Relaxed surfaces of Sc13S32Ti6Cs (P2/m)

Miller indices refer to the conventional cell with roughly a = 6.2 Å, b = 14.4 Å, c = 14.4 Å, beta = 98.8°. A slab's termination, or an adsorbate's site, needn't be the most stable one. Unless it was free, the lattice is the bulk crystal's, which may come from another functional.

A (001) slab (2 Cs, 64 S, 26 Sc and 12 Ti atoms), relaxed in r2SCAN+rVV10:
104
Lattice="12.5122 0 0 0 14.3973 0 0 0 30.6898" pbc="T T F"
Cs 10.322 7.199 8.302
S 0.135 0 10.938
S 6.403 0 10.933
S 3.121 5.286 10.898
S 9.373 5.284 10.943
S 6.244 7.199 10.909
S 12.469 7.199 10.918
S 3.121 9.112 10.898
S 9.373 9.114 10.943
S 3.073 1.765 11.019
S 9.335 1.77 11.027
S 0.12 3.576 10.964
S 6.398 3.563 10.957
S 0.12 10.822 10.964
S 6.398 10.834 10.957
S 3.073 12.632 11.019
S 9.335 12.627 11.027
Ti 2.134 3.623 12.18
Ti 8.353 3.581 12.228
Sc 2.075 7.199 12.223
Ti 2.134 10.775 12.18
Ti 8.353 10.817 12.228
Ti 2.007 0 12.296
Ti 8.285 0 12.285
Sc 5.243 1.77 12.331
Sc 5.264 5.364 12.268
Sc 11.52 5.351 12.319
Sc 8.302 7.199 12.278
Sc 5.264 9.033 12.268
Sc 11.52 9.046 12.319
Sc 5.243 12.627 12.331
Sc 11.509 1.777 12.352
Sc 11.509 12.62 12.352
S 4.203 0 13.824
S 10.445 0 13.825
S 1.123 1.731 13.793
S 7.377 1.736 13.79
S 4.103 3.599 13.761
S 10.355 3.595 13.792
S 1.139 5.305 13.76
S 7.372 5.288 13.78
S 1.139 9.092 13.76
S 7.372 9.11 13.78
S 4.103 10.799 13.761
S 10.355 10.803 13.792
S 1.123 12.666 13.793
S 7.377 12.661 13.79
S 4.164 7.199 13.856
S 10.41 7.199 13.891
Sc 0 0 15.345
Sc 6.256 0 15.345
Sc 3.138 5.286 15.332
Sc 3.138 9.112 15.332
Sc 9.374 5.286 15.358
Sc 9.374 9.112 15.358
S 2.102 7.199 16.799
S 8.348 7.199 16.834
S 2.067 0 16.865
S 8.31 0 16.866
S 5.136 1.736 16.9
S 11.389 1.731 16.897
S 2.157 3.595 16.898
S 8.409 3.599 16.929
S 5.141 5.288 16.909
S 11.374 5.305 16.93
S 5.141 9.11 16.909
S 11.374 9.092 16.93
S 2.157 10.803 16.898
S 8.409 10.799 16.929
S 5.136 12.661 16.9
S 11.389 12.666 16.897
Sc 1.003 1.777 18.338
Sc 1.003 12.62 18.338
Ti 4.227 0 18.405
Ti 10.505 0 18.394
Sc 7.269 1.77 18.358
Sc 0.992 5.351 18.371
Sc 7.249 5.364 18.422
Sc 4.21 7.199 18.412
Sc 0.992 9.046 18.371
Sc 7.249 9.033 18.422
Sc 7.269 12.627 18.358
Ti 4.159 3.581 18.462
Ti 10.378 3.623 18.51
Sc 10.438 7.199 18.467
Ti 4.159 10.817 18.462
Ti 10.378 10.775 18.51
S 3.178 1.77 19.663
S 9.44 1.765 19.671
S 6.114 3.563 19.733
S 12.393 3.576 19.726
S 3.139 5.284 19.747
S 3.139 9.114 19.747
S 6.114 10.834 19.733
S 12.393 10.822 19.726
S 3.178 12.627 19.663
S 9.44 12.632 19.671
S 6.109 0 19.757
S 12.377 0 19.752
S 9.392 5.286 19.792
S 0.043 7.199 19.772
S 6.268 7.199 19.781
S 9.392 9.112 19.792
Cs 2.19 7.199 22.388

A (12-1) slab (3 Cs, 96 S, 39 Sc and 18 Ti atoms), relaxed in r2SCAN+rVV10:
156
Lattice="14.9552 0 0 -3.6359 18.7249 0 0 0 30.6865" pbc="T T F"
S 6.663 13.044 7.877
S 14.266 3.532 8.524
S 0.992 7.587 8.499
Sc 7.481 15.172 8.525
S 8.476 17.474 8.477
Ti 0.439 5.469 9.048
S 7.495 9.537 9.201
S 9.139 0.22 9.272
S -3.002 18.584 9.314
Sc 8.114 11.879 9.489
S 0.417 13.797 9.485
S 11.012 4.61 9.584
S -1.557 9.42 9.616
S 9.463 14.255 9.635
Sc 9.928 2.445 9.834
S 2.343 4.529 9.779
Sc -0.421 11.615 9.803
Sc 10.393 16.645 9.835
Sc 1.121 2.263 9.861
Cs 3.871 13.133 10.268
S 6.206 15.784 10.541
Ti 7.124 17.985 10.495
S 8.027 6.456 10.563
Ti 0.444 8.382 10.671
S 10.15 10.807 10.71
S -2.43 15.684 10.719
Ti 8.756 8.56 10.799
S 1.525 10.503 10.752
S 11.932 1.487 10.884
Sc 12.978 3.785 10.856
S -0.723 6.066 10.918
S 3.159 1.299 10.969
Ti -1.549 17.807 11.058
S 7.078 12.419 11.67
Sc -0.371 14.554 11.693
Sc 9.832 5.319 11.768
S 10.938 7.634 11.784
Sc 12.182 9.783 11.76
S 0.488 16.921 11.786
S 8.854 2.922 11.941
S 2.257 7.409 11.913
S -1.595 12.169 11.92
Sc 8.123 14.688 11.855
S 9.173 17.063 11.876
S 0.175 2.763 12.04
Sc 1.385 5.054 12.115
S 6.231 18.517 12.781
S -0.657 8.863 12.906
S 7.932 9.095 12.908
Sc 8.984 11.396 12.914
Ti 10.701 1.998 13.09
S 11.865 4.188 13.102
Sc 0.584 11.159 13.101
S 10.16 13.734 13.141
S -2.495 18.321 13.099
Ti 2.416 1.83 13.173
S 1.543 13.528 13.16
S 3.305 4.01 13.283
Sc 9.901 8.028 14.125
S 11.131 10.404 14.125
S -1.409 14.908 14.144
S 7.132 15.105 14.121
S 4.235 0.872 14.211
S 8.939 5.721 14.16
Sc 1.342 7.872 14.191
Sc 12.268 12.776 14.227
Sc -0.349 17.234 14.199
Sc 8.063 17.466 14.156
S 12.828 1.028 14.267
S 0.282 5.505 14.325
S 2.426 10.112 14.337
S 9.776 2.524 15.201
S 8.021 11.972 15.248
Ti 8.921 14.103 15.216
Sc 0 0 15.343
S 1.211 2.249 15.28
Cs 5.66 9.362 15.343
S -0.599 11.796 15.323
Ti 0.645 13.942 15.294
Ti 10.674 4.783 15.392
S 3.298 6.753 15.438
S 11.918 6.928 15.364
S 10.108 16.476 15.407
Ti 2.398 4.622 15.471
S 1.543 16.201 15.486
S 8.893 8.613 16.349
S 11.037 13.22 16.362
S -1.508 17.697 16.42
Sc 3.256 1.259 16.531
Sc 11.668 1.491 16.488
S 12.729 3.817 16.542
Sc -0.948 5.949 16.459
Sc 9.977 10.853 16.496
S 2.38 13.004 16.527
S 7.084 17.853 16.476
S 4.187 3.619 16.566
S 0.188 8.32 16.561
Sc 1.418 10.697 16.561
S 8.014 14.714 17.404
S 1.16 4.991 17.545
S 9.777 5.197 17.526
Ti 8.903 16.895 17.514
S 13.815 0.404 17.588
Sc 10.736 7.566 17.585
S -0.546 14.536 17.585
Ti 0.619 16.727 17.597
Sc 2.335 7.329 17.772
S 3.387 9.63 17.779
S 11.976 9.862 17.78
S 5.089 0.207 17.906
Sc 9.934 13.671 18.572
S 11.144 15.962 18.647
S 2.465 15.803 18.745
S 2.146 1.662 18.81
Sc 3.196 4.037 18.832
S 12.914 6.556 18.766
S 9.062 11.316 18.774
S 10.831 1.804 18.901
Sc -0.862 8.942 18.926
S 0.382 11.091 18.903
Sc 1.488 13.406 18.919
Sc 11.69 4.171 18.993
S 4.241 6.306 19.016
Ti 12.869 0.918 19.628
S 8.16 17.426 19.717
S 12.043 12.659 19.769
Sc -1.659 14.94 19.831
S -0.613 17.238 19.803
S 9.794 8.222 19.935
Ti 2.564 10.165 19.888
S 13.75 3.041 19.968
S 1.17 7.917 19.977
Ti 10.875 10.343 20.016
S 5.113 2.941 20.146
S 3.292 12.269 20.123
Ti 4.195 0.74 20.191
Cs 7.448 5.592 20.418
Sc 10.198 16.462 20.826
Sc 0.926 2.08 20.851
Sc 11.741 7.11 20.884
S 8.976 14.196 20.908
Sc 1.391 16.28 20.853
S 1.856 4.47 21.051
S 12.876 9.305 21.07
S 0.307 14.114 21.102
S 10.903 4.927 21.202
Sc 3.206 6.846 21.198
S 14.321 0.141 21.373
S 2.18 18.505 21.415
S 3.825 9.188 21.486
Ti 10.88 13.256 21.638
S 2.843 1.251 22.209
Sc 3.838 3.553 22.162
S 10.327 11.138 22.188
S -2.947 15.193 22.162
S 4.657 5.681 22.809

A (010) slab (1 Cs, 32 S, 13 Sc and 6 Ti atoms), relaxed in r2SCAN+rVV10 with the first 26 atoms held:
52
Lattice="6.2561 0 0 -1.9104 14.3098 0 0 0 28.9748" pbc="T T F"
S 5.135 1.563 11.693
Sc 1.011 3.014 11.732
S 3.185 4.333 11.73
S 1.161 9.977 11.73
Sc 3.335 11.296 11.732
S -0.79 12.747 11.693
S 2.157 1.567 13.549
Ti 4.153 3.136 13.547
S -0.127 4.388 13.535
S 4.473 9.922 13.535
Ti 0.193 11.174 13.547
S 2.189 12.742 13.549
Sc 3.128 0 15.238
S 3.142 4.407 15.246
S 1.203 9.903 15.246
S 5.133 1.566 15.251
Sc 0.995 3.041 15.313
Sc 3.351 11.269 15.313
S -0.788 12.744 15.251
S 2.097 1.463 17.16
Sc 4.196 3.072 17.16
S 0.022 4.417 17.16
Cs 2.173 7.155 17.16
S 4.324 9.892 17.16
Sc 0.15 11.238 17.16
S 2.249 12.847 17.16
S 3.133 4.212 8.119
S 1.213 10.098 8.119
S 5.296 1.56 8.217
S -0.951 12.75 8.217
Sc 1.029 3.02 8.379
Sc 3.317 11.29 8.379
Ti 4.165 3.079 9.781
Ti 0.181 11.231 9.781
S -0.128 4.441 9.948
S 4.474 9.869 9.948
Sc 0 0 9.978
S 2.114 1.515 9.964
S 2.232 12.795 9.964
Sc 3.128 0 19.049
S 5.215 1.483 18.957
S -0.869 12.827 18.957
Sc 0.996 3.078 19.129
S 3.149 4.446 19.075
S 1.196 9.864 19.075
Sc 3.35 11.232 19.129
Ti 4.174 2.936 20.42
Ti 0.172 11.374 20.42
S 2.351 1.604 20.872
S 1.995 12.706 20.872
S -0.258 3.912 21.178
S 4.604 10.398 21.178

A (110) slab (2 Cs, 64 S, 26 Sc and 12 Ti atoms), relaxed in r2SCAN+rVV10 with the first 40 atoms held:
104
Lattice="14.4368 0 0 0.8279 15.676 0 0 0 27.6173" pbc="T T F"
S 14.092 9.963 11.722
Sc 1.242 12.056 11.721
S 2.924 13.906 11.695
Sc 12.382 7.918 11.803
S 10.899 5.915 11.957
S 2.529 7.669 12.222
Sc 4.146 9.712 12.306
S 5.608 11.812 12.266
Ti 11.947 1.824 12.422
S 13.567 3.686 12.476
S 11.391 15.526 12.531
S 5.194 5.555 12.792
Sc 3.681 3.525 12.948
S 2.067 1.567 13.019
S 13.996 13.308 13.083
S 10.889 9.304 13.252
Sc 12.382 11.31 13.264
S 2.529 11.176 13.732
Ti 4.214 13.043 13.704
S 5.529 15.028 13.687
S 10.563 3.101 13.93
Ti 11.878 5.086 13.913
S 13.564 6.953 13.885
Sc 3.71 6.82 14.353
S 5.203 8.825 14.366
S 2.096 4.821 14.534
S 13.198 0.886 14.598
Sc 12.411 14.604 14.669
S 10.899 12.574 14.825
S 4.701 2.603 15.087
S 2.526 14.443 15.141
Ti 3.318 0.629 15.195
Sc 11.947 8.417 15.311
S 10.485 6.317 15.351
S 13.564 10.46 15.396
S 5.194 12.214 15.66
Sc 3.71 10.211 15.814
S 13.169 4.223 15.922
Sc 0.414 6.073 15.896
S 2.001 8.166 15.895
S 11.81 5.773 7.976
S 14.337 9.304 8.086
S 5.751 11.248 8.37
Ti 12.846 7.589 8.62
S 2.969 7.372 8.769
S 13.978 3.152 8.901
Sc 4.501 9.327 8.876
S 11.931 14.95 8.988
Sc 12.388 1.322 9.173
S 5.235 4.998 9.16
S 2.587 1.444 9.36
S 11.314 8.884 9.68
Sc 13.016 10.871 9.673
S 14.468 12.851 9.68
Ti 3.985 3.198 9.799
S 5.965 14.63 9.931
Sc 4.691 12.675 10.108
Sc 12.402 4.615 10.247
Sc 1.343 8.537 10.16
S 2.835 10.632 10.193
S 14.058 6.641 10.339
S 10.84 2.637 10.502
S 5.666 8.286 10.749
Ti 4.221 6.375 10.756
Cs 8.407 10.538 10.799
S 2.447 4.494 10.903
Ti 12.739 14.148 10.938
Sc 0.809 2.413 10.968
S 11.377 12.214 11.047
S 13.579 0.453 11.119
Sc 3.729 0.206 11.418
S 5.255 2.305 11.4
S 10.009 0.148 16.218
Sc 11.536 2.247 16.199
S 1.685 2 16.498
Sc 0.019 0.04 16.649
S 4.715 5.915 16.57
Ti 3.353 3.981 16.679
S 13.646 13.635 16.714
Cs 7.685 7.591 16.818
S 10.427 9.843 16.868
Ti 11.872 11.754 16.861
S 5.253 15.492 17.116
S 2.034 11.488 17.278
S 13.258 7.497 17.424
Sc 3.691 13.514 17.371
Sc 11.402 5.454 17.509
Sc 14.75 9.592 17.457
S 10.128 3.499 17.687
Ti 12.107 14.931 17.818
S 1.625 5.278 17.937
Sc 3.077 7.258 17.944
S 4.779 9.245 17.937
S 12.678 1.009 18.258
Sc 2.877 1.131 18.444
S 10.857 13.131 18.457
S 4.162 3.179 18.629
Sc 11.591 8.803 18.741
S 2.115 14.977 18.717
S 13.123 10.757 18.848
Ti 3.246 10.54 18.997
S 10.341 6.881 19.248
S 1.755 8.825 19.532
S 4.283 12.356 19.641

A (101) slab (2 Cs, 64 S, 26 Sc and 12 Ti atoms), relaxed in r2SCAN+rVV10 with the first 33 atoms held:
104
Lattice="14.3973 0 0 0 16.4762 0 0 0 27.5807" pbc="T T F"
S 0 12.566 12.805
S 3.574 12.603 12.797
S 10.824 12.603 12.797
S 7.199 12.651 12.941
Sc 5.352 14.328 13.103
Sc 9.045 14.328 13.103
Sc 1.771 14.36 13.104
Sc 12.626 14.36 13.104
S 0 16.171 13.275
S 7.199 16.245 13.279
Sc 5.277 1.55 13.449
Sc 9.121 1.55 13.449
S 3.588 16.184 13.382
S 10.809 16.184 13.382
S 3.588 3.393 13.516
S 10.809 3.393 13.516
S 7.199 3.332 13.619
S 0 3.406 13.624
Sc 1.771 5.217 13.794
Sc 5.352 5.249 13.795
Sc 9.045 5.249 13.795
Sc 12.626 5.217 13.794
S 7.199 6.927 13.957
S 0 7.011 14.094
S 3.574 6.974 14.101
S 10.824 6.974 14.101
S 5.285 14.206 15.646
S 9.112 14.206 15.646
S 1.769 14.291 15.646
S 12.628 14.291 15.646
Ti 3.586 15.811 15.893
Ti 10.811 15.811 15.893
Sc 7.199 15.888 15.899
S 0 0.566 8.154
Sc 1.689 2.328 8.616
Sc 12.708 2.328 8.616
S 3.674 3.707 8.657
S 10.724 3.707 8.657
S 0 4.08 8.716
S 1.787 11.764 9.642
S 12.61 11.764 9.642
S 5.287 11.336 9.877
S 9.11 11.336 9.877
Ti 3.719 12.809 10.516
Ti 10.678 12.809 10.516
Ti 0 12.907 10.517
Sc 7.199 12.887 10.474
S 5.277 14.604 10.553
S 9.12 14.604 10.553
S 1.755 14.751 10.574
S 12.642 14.751 10.574
Sc 0 0.002 10.697
Cs 7.199 8.524 10.774
Ti 3.731 3.662 10.916
Ti 10.666 3.662 10.916
S 5.342 1.884 10.973
S 9.055 1.884 10.973
S 1.728 2.009 11.002
S 12.669 2.009 11.002
Sc 7.199 3.555 11.129
Ti 0 3.897 11.135
S 5.383 5.34 11.221
S 9.015 5.34 11.221
S 1.817 5.336 11.292
S 12.58 5.336 11.292
Ti 0 15.888 15.816
S 1.759 1.226 15.898
S 12.638 1.226 15.898
S 5.304 1.198 15.993
S 9.093 1.198 15.993
Sc 0 3.116 16.168
S 5.286 4.945 16.318
S 9.112 4.945 16.318
Ti 0 6.823 16.307
Cs 7.199 11.348 16.289
S 1.715 5.016 16.405
S 12.682 5.016 16.405
Sc 7.199 6.715 16.372
Ti 3.436 6.814 16.493
Ti 10.961 6.814 16.493
S 5.297 8.412 16.762
S 9.1 8.412 16.762
S 1.737 8.252 16.917
S 12.66 8.252 16.917
S 0 15.814 18.213
S 3.558 15.76 18.245
S 10.84 15.76 18.245
Sc 5.39 0.986 18.442
Sc 9.008 0.986 18.442
Sc 1.8 1.111 18.355
Sc 12.598 1.111 18.355
S 7.199 15.775 18.447
S 0 2.802 18.652
Sc 5.199 4.461 18.691
Sc 9.199 4.461 18.691
S 7.199 2.809 18.974
S 7.199 6.192 19.044
S 3.689 6.378 19.089
S 10.708 6.378 19.089
Sc 5.496 8.035 19.133
Sc 8.902 8.035 19.133
S 3.684 2.614 19.262
S 10.713 2.614 19.262
S 7.199 9.535 19.958

A (11-1) slab (2 Cs, 64 S, 26 Sc and 12 Ti atoms), relaxed in r2SCAN+rVV10 with the first 45 atoms held:
104
Lattice="14.9552 0 0 -1.8179 15.5922 0 0 0 29.7664" pbc="T T F"
S 9.825 5.543 12.555
Sc 11.778 1.671 12.715
S 1.172 5.471 12.738
Sc 3.177 1.6 12.884
Sc -0.909 9.571 12.857
S 11.967 13.407 12.864
S 3.253 13.272 13.091
S 12.946 7.254 13.423
Ti 10.748 11.158 13.442
S 8.945 15.048 13.429
S 0.239 15.007 13.528
Ti 2.389 11.105 13.57
S 4.233 7.132 13.717
S 9.825 9.076 14.024
Sc 11.757 4.968 14.111
S 13.785 1.013 14.194
Sc 3.199 4.916 14.237
S 1.172 8.997 14.204
S 5.071 0.947 14.45
Ti 10.778 14.508 14.726
S 10.794 2.764 14.781
S 12.829 10.598 14.785
Cs 7.478 6.647 14.883
S 2.126 2.696 14.982
S 4.161 10.53 14.986
Ti 2.36 14.378 15.04
S 9.884 12.347 15.316
Sc 11.757 8.378 15.529
S 13.783 4.297 15.562
S 1.17 12.281 15.573
S 5.13 4.218 15.742
Sc 3.199 8.326 15.655
S 10.722 6.162 16.049
Ti 12.566 2.189 16.196
S 12.898 13.88 16.239
Ti 4.207 2.136 16.324
S 2.009 6.04 16.343
S 4.192 13.838 16.338
S 11.702 0.022 16.675
Sc 0.909 3.723 16.909
Sc 11.778 11.694 16.882
S 1.17 15.479 16.902
S 13.783 7.823 17.028
Sc 3.177 11.623 17.052
S 5.13 7.751 17.212
S 1.815 9.388 7.94
S 2.858 3.139 8.795
Sc 1.397 7.307 8.892
S 0.272 5.119 9.366
S 2.331 12.819 9.449
Ti 2.3 1.209 9.851
S -0.659 14.811 9.928
S 11.88 6.511 10.003
Sc 1.624 10.653 10.031
S 3.342 6.533 10.164
Ti 2.326 4.462 10.67
S 12.875 0.414 10.758
S 4.215 0.6 10.831
S 10.189 2.542 10.79
S 0.218 8.362 10.836
Ti 11.072 4.53 10.968
Sc 14.131 6.08 11.307
Sc 1.369 13.855 11.361
S 1.107 2.263 11.499
S 11.998 10.052 11.516
Sc 10.005 13.942 11.538
S 3.381 10.036 11.728
S 9.14 11.716 11.922
Sc 10.993 7.881 12.013
S 12.972 3.915 12.121
S 0.341 11.622 12.141
Sc -1.811 15.557 12.082
S 4.095 3.868 12.164
Sc 2.378 7.768 12.233
Sc 12.584 5.557 17.519
S 10.863 9.426 17.626
S 14.602 1.674 17.655
Sc 3.958 5.42 17.744
S 1.982 9.378 17.664
Sc 0.007 13.315 17.653
S 5.84 1.553 17.908
S 11.564 3.288 18.062
S 2.962 3.237 18.249
Sc 3.095 14.922 18.219
S -1.103 11.027 18.277
Sc 11.786 15.015 18.396
Sc 0.834 7.216 18.46
Ti 3.887 8.761 18.802
Cs 9.257 0.866 18.906
S -0.224 4.926 18.937
S 10.737 12.704 18.945
S 4.766 10.75 19.004
S 2.068 12.873 19.028
Ti 12.63 8.841 19.091
S 11.61 6.762 19.603
Sc 13.329 2.649 19.736
S 3.078 6.777 19.767
S -1.171 14.089 19.835
Ti 12.663 12.086 19.915
S 12.477 0.49 20.256
S -0.273 8.161 20.412
Sc 13.55 5.986 20.864
S 12.112 10.167 20.985
S 13.093 3.898 21.822

A (12-2) slab (3 Cs, 96 S, 39 Sc and 18 Ti atoms), relaxed in r2SCAN+rVV10 with the first 73 atoms held:
156
Lattice="17.8093 0 0 -7.4485 17.5602 0 0 0 30.8731" pbc="T T F"
Sc 1.242 7.897 12.58
Ti -2.451 16.659 12.606
S 15.266 3.4 12.714
S 11.542 12.198 12.727
S 0.59 5.387 12.84
S -3.135 14.311 12.944
Sc 14.786 0.89 13.134
Sc 11.05 9.715 13.201
S -0.252 16.253 13.186
S 3.562 7.397 13.295
Cs 7.043 7.341 13.376
S 10.523 7.285 13.457
Sc 3.035 4.967 13.551
Sc -0.701 13.792 13.618
S 6.889 15.989 13.565
S 17.22 0.371 13.808
S 13.495 9.295 13.912
S 2.543 2.484 14.025
S -1.181 11.283 14.038
Ti 9.087 15.584 14.145
Sc 12.843 6.785 14.172
S 5.411 4.39 14.26
S 12.398 4.277 14.422
S 1.653 13.243 14.407
S 8.708 13.22 14.44
Sc -1.862 8.917 14.476
Ti 4.992 2.099 14.574
Ti 1.268 10.9 14.589
S -2.424 6.368 14.769
S -6.174 15.109 14.826
S -3.135 17.15 14.927
S 0.59 8.518 15.026
Sc 14.774 3.81 15.208
Sc 11.062 12.668 15.227
S 7.174 1.606 15.258
S 3.45 10.428 15.287
Sc -3.724 14.682 15.437
S 14.359 1.376 15.586
S 10.635 10.199 15.616
Sc -0.701 16.696 15.646
Sc 3.035 7.995 15.665
S -0.59 3.287 15.848
S -4.313 12.214 15.946
S -1.275 14.256 16.047
S 2.424 5.436 16.104
Ti 16.542 0.904 16.284
Ti 12.817 9.706 16.3
Sc 1.862 2.887 16.397
S 1.653 16.145 16.433
S 5.411 7.527 16.451
S 8.708 16.121 16.466
S 12.398 7.414 16.613
Sc 4.966 5.019 16.701
Ti 1.273 13.781 16.728
S 1.181 0.522 16.835
S -2.543 9.32 16.848
S 4.314 2.509 16.961
S 0.589 11.433 17.065
Sc 14.774 6.837 17.322
S 3.472 13.375 17.308
Sc 11.062 15.572 17.255
S 7.287 4.519 17.417
Cs 10.767 4.463 17.497
S 14.247 4.407 17.578
Sc 6.76 2.089 17.672
Sc 3.023 10.914 17.739
S 10.613 13.111 17.687
S -4.313 15.053 17.929
S -0.59 6.417 18.034
S -1.181 17.166 18.147
S 2.543 8.405 18.16
Sc -1.242 3.907 18.293
Ti -4.998 12.706 18.267
S 1.308 4.032 8.181
S -6.823 17.295 8.797
Ti 1.395 1.91 8.932
S -0.305 10.096 9.058
S 3.576 1.421 9.173
Cs 3.115 10.404 9.279
S -4.642 14.017 9.458
Sc -0.586 7.821 9.657
S 9.871 12.119 9.692
Sc -4.518 16.528 9.683
S -1.205 5.436 9.866
S 8.944 7.403 9.937
S 1.733 7.23 10.09
Sc 9.469 9.694 10.179
S -2.128 16.081 10.291
Ti 1.155 4.924 10.406
Sc 12.223 11.844 10.451
S 15.407 0.222 10.65
S 11.822 9.308 10.698
S -3.137 11.458 10.837
Ti -2.648 13.726 10.768
S 0.627 2.438 11.013
S 10.956 4.281 10.985
S 3.394 4.458 11.114
Sc 11.021 6.708 11.089
S -0.363 13.334 11.075
S 6.991 13.104 11.195
Sc 7.452 15.494 11.266
Sc -0.735 10.87 11.388
Sc 10.297 17.508 11.356
Sc 3.133 2.004 11.644
S 13.512 6.236 11.723
S 9.808 15.038 11.813
S -1.296 8.331 11.976
Ti 9.04 12.598 12.037
S -4.989 17.068 12.004
Ti 12.778 3.736 12.222
S 5.444 1.431 12.307
S 12.548 1.51 12.271
Sc -1.918 5.737 12.255
S 1.649 10.414 12.299
S 8.653 10.296 12.431
S 9.149 1.511 18.435
S 16.154 1.389 18.536
S 12.364 10.36 18.545
Sc 1.897 6.059 18.637
S 5.269 10.299 18.568
Ti 5.029 8.073 18.654
S 1.295 3.481 18.877
S -2.463 12.296 18.864
Ti 1.318 16.771 18.862
S 0.552 14.315 19.045
S 4.293 5.566 19.133
Sc -3.135 9.794 19.243
Sc 0.695 0.949 19.512
Sc 0.055 11.85 19.542
Sc 2.912 13.872 19.614
S 3.36 16.255 19.649
S 14.412 7.352 19.741
Sc 6.78 5.093 19.787
S 10.728 16.019 19.788
S 3.149 0.34 19.943
S 6.84 7.53 19.89
S -0.629 9.374 19.86
Ti -4.808 15.665 20.105
S 6.004 2.493 20.174
S 2.405 11.572 20.21
Sc -1.874 17.522 20.424
Ti -1.155 6.84 20.482
S -5.322 13.268 20.558
Sc 8.37 2.118 20.7
S -1.718 4.58 20.77
S 8.859 4.419 20.904
S 1.215 6.387 21.004
Sc 0.597 3.981 21.233
Sc -2.938 12.841 21.189
S 0.488 17.241 21.167
S -2.821 15.355 21.423
S -3.576 10.385 21.7
S 0.489 1.719 21.811
Ti -1.394 9.888 21.944
S -0.629 12.075 22.07
S -1.317 7.769 22.692
